Relaxed structures from a DFT study of the reaction Si2H6(g) → Si2H5* + H* (dissociative adsorption; Si2H5 goes to the Si rest atom and H to the Si adatom) at an adatom and the nearest rest atom (bare Si and bare Si) on clean Si(111)-2×2 with adatoms

They can include metastable forms and reference structures, such as a clean host or a free molecule. Learned potentials proposed many of the starting structures, and made any amorphous part.

A slab (H18Si101), relaxed in r2SCAN+rVV10 with the first 36 atoms held:
119
Lattice="13.3149 0 0 6.6575 11.5311 0 0 0 30" pbc="T T F"
H 0 0 6
H 6.657 0 6
H 3.329 1.922 6
H 9.986 1.922 6
H 6.658 3.844 6
H 13.315 3.844 6
H 3.329 5.766 6
H 9.986 5.766 6
H 6.657 7.687 6
H 13.315 7.687 6
H 9.986 9.609 6
H 16.644 9.609 6
Si 0 0 7.49
Si 6.657 0 7.49
Si 3.329 1.922 7.49
Si 9.986 1.922 7.49
Si 6.658 3.844 7.49
Si 13.315 3.844 7.49
Si 3.329 5.766 7.49
Si 9.986 5.766 7.49
Si 6.657 7.687 7.49
Si 13.315 7.687 7.49
Si 9.986 9.609 7.49
Si 16.644 9.609 7.49
Si 2.219 0 8.275
Si 8.877 0 8.275
Si 5.548 1.922 8.275
Si 12.205 1.922 8.275
Si 2.219 3.844 8.275
Si 8.877 3.844 8.275
Si 5.548 5.766 8.275
Si 12.205 5.766 8.275
Si 8.877 7.687 8.275
Si 15.534 7.687 8.275
Si 5.548 9.609 8.275
Si 12.205 9.609 8.275
Si 2.215 0.007 10.637
Si 5.548 1.922 10.589
Si 12.212 1.922 10.636
Si 2.215 3.837 10.637
Si 8.873 3.85 10.637
Si 5.555 5.766 10.637
Si 12.205 5.765 10.589
Si 8.873 7.682 10.636
Si 15.531 7.693 10.636
Si 5.548 9.609 10.589
Si 12.213 9.609 10.637
Si 15.531 11.524 10.637
Si 4.45 0.02 11.395
Si 7.744 1.922 11.394
Si 4.45 3.823 11.394
Si 11.108 3.864 11.395
Si 14.401 5.765 11.395
Si 4.45 7.708 11.395
Si 11.108 7.667 11.394
Si 7.743 9.609 11.394
Si 17.765 11.511 11.394
Si 14.423 1.922 11.458
Si 7.768 5.767 11.457
Si 14.425 9.608 11.458
Si 4.475 0.066 13.748
Si 7.691 1.923 13.748
Si 4.476 3.779 13.747
Si 11.134 3.91 13.748
Si 14.347 5.767 13.748
Si 11.134 7.621 13.747
Si 17.791 7.755 13.748
Si 7.69 9.61 13.748
Si 17.792 11.465 13.748
Si 14.422 1.923 13.832
Si 7.768 5.769 13.831
Si 14.425 9.608 13.832
Si 9.987 1.922 14.175
Si 16.643 5.767 14.175
Si 9.985 9.608 14.174
Si 6.663 3.855 14.648
Si 0.004 0.007 14.656
Si 3.317 1.922 14.65
Si 13.318 3.838 14.657
Si 9.978 5.766 14.655
Si 6.66 7.682 14.656
Si 13.318 7.695 14.656
Si 16.636 9.61 14.656
Si 13.319 11.522 14.651
Si 9.984 1.926 16.45
Si 16.638 5.77 16.45
Si 9.982 9.614 16.449
Si 6.59 0.116 17.049
Si 3.46 1.926 17.047
Si 6.59 3.735 17.045
Si 13.241 3.972 17.061
Si 10.132 5.769 17.058
Si 13.239 7.565 17.059
Si 6.583 7.815 17.059
Si 16.788 9.613 17.059
Si 19.898 11.408 17.059
Si 8.932 0.097 17.578
Si 12.095 1.924 17.571
Si 8.932 3.752 17.573
Si 15.586 3.942 17.578
Si 5.434 5.77 17.574
Si 15.585 7.598 17.57
Si 8.929 7.784 17.571
Si 12.092 9.61 17.574
Si 8.929 11.439 17.574
Si 5.549 1.927 18.117
Si 12.204 5.768 18.175
Si 18.862 9.611 18.174
Si 9.985 1.923 18.856
Si 16.64 5.768 18.856
Si 9.984 9.61 18.855
H 3.184 1.502 20.377
H 12.816 11.223 20.506
H 4.426 3.503 20.929
H 7.335 1.734 21.053
Si 4.172 2.091 21.321
Si 6.175 0.876 21.407
H 3.531 2.113 22.668
H 6.398 0.368 22.792

A slab (H18Si101), relaxed in r2SCAN+rVV10 with the first 36 atoms held:
119
Lattice="13.3149 0 0 6.6575 11.5311 0 0 0 30" pbc="T T F"
H 0 0 6
H 6.657 0 6
H 3.329 1.922 6
H 9.986 1.922 6
H 6.658 3.844 6
H 13.315 3.844 6
H 3.329 5.766 6
H 9.986 5.766 6
H 6.657 7.687 6
H 13.315 7.687 6
H 9.986 9.609 6
H 16.644 9.609 6
Si 0 0 7.49
Si 6.657 0 7.49
Si 3.329 1.922 7.49
Si 9.986 1.922 7.49
Si 6.658 3.844 7.49
Si 13.315 3.844 7.49
Si 3.329 5.766 7.49
Si 9.986 5.766 7.49
Si 6.657 7.687 7.49
Si 13.315 7.687 7.49
Si 9.986 9.609 7.49
Si 16.644 9.609 7.49
Si 2.219 0 8.275
Si 8.877 0 8.275
Si 5.548 1.922 8.275
Si 12.205 1.922 8.275
Si 2.219 3.844 8.275
Si 8.877 3.844 8.275
Si 5.548 5.766 8.275
Si 12.205 5.766 8.275
Si 8.877 7.687 8.275
Si 15.534 7.687 8.275
Si 5.548 9.609 8.275
Si 12.205 9.609 8.275
Si 2.216 0.007 10.637
Si 5.549 1.921 10.588
Si 12.212 1.922 10.637
Si 2.215 3.838 10.636
Si 8.873 3.85 10.637
Si 5.556 5.766 10.636
Si 12.205 5.765 10.589
Si 8.873 7.682 10.637
Si 15.53 7.694 10.637
Si 5.549 9.61 10.589
Si 12.213 9.609 10.637
Si 15.531 11.525 10.637
Si 4.451 0.02 11.394
Si 7.744 1.921 11.395
Si 4.451 3.822 11.391
Si 11.107 3.864 11.396
Si 14.4 5.765 11.394
Si 4.451 7.708 11.394
Si 11.108 7.666 11.395
Si 7.744 9.61 11.395
Si 17.765 11.51 11.394
Si 1.109 1.922 11.459
Si 7.768 5.766 11.459
Si 14.424 9.61 11.461
Si 4.476 0.066 13.747
Si 7.691 1.922 13.747
Si 4.477 3.776 13.742
Si 14.348 5.766 13.747
Si 11.134 7.621 13.748
Si 4.477 7.753 13.746
Si 7.691 9.611 13.749
Si 17.792 11.465 13.747
Si 14.422 1.923 13.833
Si 11.132 3.909 13.75
Si 7.768 5.768 13.834
Si 14.424 9.611 13.838
Si 9.986 1.92 14.179
Si 3.33 5.763 14.167
Si 9.987 9.608 14.178
Si 3.319 1.922 14.649
Si 0.003 0.008 14.657
Si 13.317 3.839 14.657
Si 6.662 3.852 14.651
Si 9.979 5.766 14.659
Si 6.661 7.682 14.656
Si 13.319 7.694 14.658
Si 16.637 9.609 14.656
Si 13.317 11.527 14.659
Si 16.642 5.766 16.439
Si 9.979 1.925 16.453
Si 9.991 9.618 16.453
Si 3.471 1.927 17.048
Si 6.582 3.724 17.05
Si 6.582 0.133 17.062
Si 13.24 3.974 17.06
Si 10.132 5.77 17.062
Si 13.242 7.565 17.059
Si 6.583 7.818 17.058
Si 16.787 9.611 17.056
Si 19.895 11.408 17.059
Si 8.926 0.094 17.583
Si 12.092 1.925 17.574
Si 8.927 3.753 17.574
Si 15.588 3.941 17.569
Si 5.437 5.768 17.569
Si 15.591 7.59 17.558
Si 8.932 7.788 17.574
Si 12.1 9.614 17.584
Si 8.929 11.442 17.572
Si 5.539 1.936 18.159
Si 12.206 5.77 18.178
Si 18.859 9.612 18.175
Si 3.329 5.768 18.846
Si 9.983 1.923 18.859
Si 9.985 9.615 18.858
H 16.074 9.336 20.154
H 6.686 0.252 20.328
H 13.909 8.261 20.269
Si 14.881 9.109 21.015
Si 13.898 11.155 21.557
H 8.251 0.545 22.142
H 15.315 8.366 22.226
H 12.795 10.97 22.534

A slab (H18Si101), relaxed in r2SCAN+rVV10 with the first 36 atoms held:
119
Lattice="13.3149 0 0 6.6575 11.5311 0 0 0 30" pbc="T T F"
H 0 0 6
H 6.657 0 6
H 3.329 1.922 6
H 9.986 1.922 6
H 6.658 3.844 6
H 13.315 3.844 6
H 3.329 5.766 6
H 9.986 5.766 6
H 6.657 7.687 6
H 13.315 7.687 6
H 9.986 9.609 6
H 16.644 9.609 6
Si 0 0 7.49
Si 6.657 0 7.49
Si 3.329 1.922 7.49
Si 9.986 1.922 7.49
Si 6.658 3.844 7.49
Si 13.315 3.844 7.49
Si 3.329 5.766 7.49
Si 9.986 5.766 7.49
Si 6.657 7.687 7.49
Si 13.315 7.687 7.49
Si 9.986 9.609 7.49
Si 16.644 9.609 7.49
Si 2.219 0 8.275
Si 8.877 0 8.275
Si 5.548 1.922 8.275
Si 12.205 1.922 8.275
Si 2.219 3.844 8.275
Si 8.877 3.844 8.275
Si 5.548 5.766 8.275
Si 12.205 5.766 8.275
Si 8.877 7.687 8.275
Si 15.534 7.687 8.275
Si 5.548 9.609 8.275
Si 12.205 9.609 8.275
Si 2.215 0.007 10.637
Si 5.548 1.921 10.588
Si 12.213 1.922 10.637
Si 2.215 3.837 10.637
Si 8.873 3.851 10.637
Si 5.555 5.765 10.637
Si 12.205 5.766 10.588
Si 8.872 7.681 10.637
Si 15.53 7.694 10.637
Si 5.548 9.609 10.588
Si 12.213 9.609 10.637
Si 15.53 11.525 10.637
Si 4.45 0.021 11.394
Si 7.743 1.922 11.394
Si 4.451 3.822 11.394
Si 11.108 3.865 11.394
Si 14.401 5.765 11.394
Si 4.451 7.708 11.394
Si 11.107 7.667 11.394
Si 7.743 9.609 11.394
Si 17.765 11.51 11.394
Si 1.11 1.922 11.461
Si 7.767 5.766 11.462
Si 14.424 9.609 11.459
Si 4.475 0.066 13.747
Si 7.69 1.923 13.747
Si 4.477 3.776 13.746
Si 11.134 3.911 13.747
Si 14.347 5.766 13.746
Si 11.133 7.62 13.747
Si 4.476 7.754 13.747
Si 7.689 9.609 13.747
Si 17.791 11.464 13.747
Si 1.109 1.922 13.838
Si 7.766 5.766 13.838
Si 14.424 9.61 13.834
Si 9.987 1.922 14.17
Si 3.329 5.764 14.17
Si 9.985 9.608 14.172
Si 0.003 0.006 14.657
Si 3.321 1.922 14.658
Si 13.318 3.838 14.657
Si 6.66 3.85 14.658
Si 9.979 5.766 14.658
Si 6.66 7.682 14.658
Si 13.318 7.694 14.654
Si 16.635 9.609 14.655
Si 13.318 11.526 14.655
Si 9.984 1.93 16.444
Si 16.643 5.768 16.443
Si 9.983 9.615 16.446
Si 6.585 0.127 17.056
Si 3.475 1.923 17.061
Si 6.582 3.719 17.062
Si 13.24 3.973 17.06
Si 10.133 5.77 17.061
Si 13.241 7.563 17.054
Si 6.582 7.818 17.062
Si 16.788 9.611 17.056
Si 19.895 11.406 17.06
Si 8.932 0.099 17.564
Si 12.094 1.924 17.571
Si 8.93 3.752 17.572
Si 15.587 3.94 17.568
Si 5.435 5.768 17.573
Si 15.588 7.593 17.569
Si 8.93 7.786 17.573
Si 12.095 9.611 17.566
Si 8.929 11.438 17.573
Si 5.549 1.919 18.179
Si 12.207 5.77 18.179
Si 18.856 9.612 18.181
Si 9.984 1.919 18.85
Si 16.638 5.768 18.847
Si 9.989 9.61 18.851
H 14.312 9.553 19.589
Si 14.594 9.779 21.035
H 17.236 8.008 21.218
H 15.285 11.087 21.172
H 15.229 6.741 21.679
H 13.293 9.843 21.75
Si 15.911 8.045 21.889
H 16.115 8.243 23.347
